Relaxed structures: I4/mmm Ba2PbO4(001) on P63/mmc MoTe2(0001)

3 cells of Ba2PbO4(001) on 5 of MoTe2(0001), with [1-10] along [1-100]; the film is strained by +0.8% and −3.0% in the plane and +1.1% along its normal. The learned potential PET-MAD placed the film on the substrate, for up to three pairs of terminations. DFT then relaxed up to 6 Å on each side of the interface, with the rest of the substrate held and the rest of the film rigid, and the same atoms of each slab alone.

The interface (18 Ba, 20 Mo, 36 O, 9 Pb and 40 Te atoms), relaxed in r2SCAN+rVV10:
123
Lattice="0 6.1415 0 -8.8645 -3.0708 0 0 0 60.48" pbc="T T F"
Te -7.097 -2.047 7.448
Te -5.324 1.024 7.448
Te -1.778 1.024 7.448
Te -3.551 4.094 7.448
Te -0.005 4.094 7.448
Mo -5.326 -1.023 9.238
Mo -7.099 2.048 9.238
Mo -3.553 2.048 9.238
Mo -0.007 2.048 9.238
Mo -1.78 5.119 9.238
Te -7.098 -2.047 11.032
Te -5.325 1.024 11.032
Te -1.779 1.024 11.032
Te -3.552 4.094 11.032
Te -0.006 4.094 11.032
Te -5.319 -1.024 14.509
Te -7.092 2.047 14.509
Te -3.546 2.047 14.509
Te 0 2.047 14.509
Te -1.773 5.118 14.509
Mo -7.092 -2.047 16.305
Mo -5.319 1.024 16.305
Mo -1.773 1.024 16.305
Mo -3.546 4.094 16.305
Mo 0 4.094 16.305
Te -5.319 -1.024 18.1
Te -7.092 2.047 18.1
Te -3.546 2.047 18.1
Te 0 2.047 18.1
Te -1.773 5.118 18.1
Te -7.092 -2.047 21.629
Te -5.319 1.024 21.629
Te -1.773 1.024 21.629
Te -3.546 4.094 21.629
Te 0 4.094 21.629
Mo -5.319 -1.024 23.425
Mo -7.092 2.047 23.425
Mo -3.546 2.047 23.425
Mo 0 2.047 23.425
Mo -1.773 5.118 23.425
Te -7.092 -2.047 25.22
Te -5.319 1.024 25.22
Te -1.773 1.024 25.22
Te -3.546 4.094 25.22
Te 0 4.094 25.22
Te -5.316 -1.026 28.712
Te -7.093 2.046 28.71
Te -3.542 2.047 28.71
Te 0 2.044 28.719
Te -1.768 5.116 28.716
Mo -7.089 -2.052 30.507
Mo -8.86 1.025 30.509
Mo -5.319 1.025 30.5
Mo -1.777 1.021 30.509
Mo -3.541 4.092 30.506
Te -8.863 -1.042 32.298
Te -5.312 -1.007 32.293
Te -7.08 2.045 32.303
Te -3.558 2.053 32.3
Te -1.773 5.105 32.304
O -8.544 -2.752 35.396
O -5.566 0.761 35.398
O -2.605 3.489 35.392
Ba -8.539 0.621 35.612
Ba -2.602 0.573 35.625
Ba -5.56 3.485 35.614
O -7.046 -1.018 37.365
O -4.091 -1.014 37.411
Pb -8.518 -2.551 37.535
Pb -5.572 0.513 37.529
O -1.131 2.051 37.504
Pb -2.616 3.589 37.536
O -4.087 2.046 37.636
O -1.144 5.128 37.578
O -7.049 2.05 37.667
Ba -8.527 0.478 39.487
Ba -2.614 0.502 39.487
Ba -5.567 3.635 39.489
O -8.513 -2.435 39.705
O -5.572 0.356 39.698
O -2.622 3.633 39.708
O -8.524 0.514 42.041
O -2.615 0.514 42.041
O -5.569 3.584 42.041
Ba -8.524 -2.554 42.27
Ba -5.569 0.517 42.27
Ba -2.614 3.588 42.27
O -7.045 -1.018 44.219
O -4.092 -1.019 44.222
Pb -8.524 0.515 44.22
Pb -2.614 0.515 44.22
O -7.047 2.051 44.222
O -4.091 2.053 44.219
O -1.137 2.051 44.222
Pb -5.569 3.586 44.22
O -1.136 5.124 44.219
Ba -8.523 -2.554 46.17
Ba -5.569 0.517 46.17
Ba -2.614 3.587 46.17
O -8.525 0.514 46.4
O -2.615 0.514 46.4
O -5.57 3.585 46.4
O -8.523 -2.551 48.728
O -5.568 0.52 48.728
O -2.614 3.591 48.728
Ba -8.529 0.514 48.949
Ba -2.62 0.513 48.949
Ba -5.574 3.584 48.949
Pb -8.524 -2.553 50.9
O -7.051 -1.013 50.914
O -4.1 -1.024 50.906
Pb -5.569 0.517 50.9
O -7.055 2.046 50.906
O -1.145 2.046 50.906
O -4.096 2.057 50.914
Pb -2.614 3.588 50.9
O -1.141 5.128 50.914
Ba -8.521 0.514 52.841
Ba -2.612 0.514 52.841
Ba -5.566 3.584 52.841
O -8.523 -2.555 53.041
O -5.569 0.516 53.041
O -2.614 3.586 53.041

The strained slab of I4/mmm Ba2PbO4(001) alone (18 Ba, 36 O and 9 Pb atoms), relaxed in r2SCAN+rVV10:
63
Lattice="0 6.1415 0 -8.8645 -3.0708 0 0 0 30.72" pbc="T T F"
O -8.565 -2.751 6.539
O -5.544 0.804 6.537
O -2.602 3.408 6.548
Ba -5.561 3.481 6.735
Ba -8.555 0.629 6.75
Ba -2.605 0.621 6.754
O -7.055 -1.006 8.473
O -4.094 -1.013 8.51
Pb -8.52 -2.548 8.668
Pb -5.573 0.516 8.658
O -1.137 2.049 8.69
Pb -2.623 3.591 8.681
O -1.141 5.119 8.701
O -4.091 2.049 8.817
O -7.049 2.054 8.794
Ba -8.523 0.482 10.623
Ba -2.615 0.483 10.624
Ba -5.575 3.642 10.626
O -8.499 -2.447 10.843
O -5.586 0.334 10.831
O -2.633 3.685 10.853
O -8.526 0.515 13.179
O -2.616 0.515 13.179
O -5.571 3.585 13.179
Ba -8.526 -2.553 13.408
Ba -5.571 0.518 13.408
Ba -2.616 3.589 13.408
O -7.047 -1.016 15.357
O -4.093 -1.018 15.36
Pb -8.526 0.516 15.358
Pb -2.616 0.516 15.358
O -7.048 2.053 15.36
O -4.092 2.054 15.357
O -1.139 2.053 15.36
Pb -5.571 3.587 15.358
O -1.137 5.125 15.357
Ba -8.525 -2.553 17.308
Ba -5.57 0.518 17.308
Ba -2.615 3.589 17.308
O -8.527 0.515 17.538
O -2.617 0.515 17.538
O -5.572 3.586 17.538
O -8.525 -2.55 19.866
O -5.57 0.521 19.866
O -2.615 3.592 19.866
Ba -8.531 0.515 20.087
Ba -2.621 0.515 20.087
Ba -5.576 3.585 20.087
Pb -8.525 -2.552 22.038
O -4.101 -1.023 22.044
Pb -5.57 0.518 22.038
O -7.056 2.047 22.044
O -1.147 2.047 22.044
Pb -2.616 3.589 22.038
O -7.053 -1.012 22.052
O -4.098 2.059 22.052
O -1.143 5.129 22.052
Ba -8.523 0.515 23.979
Ba -2.613 0.515 23.979
Ba -5.568 3.586 23.979
O -8.525 -2.554 24.179
O -5.57 0.517 24.179
O -2.615 3.587 24.179
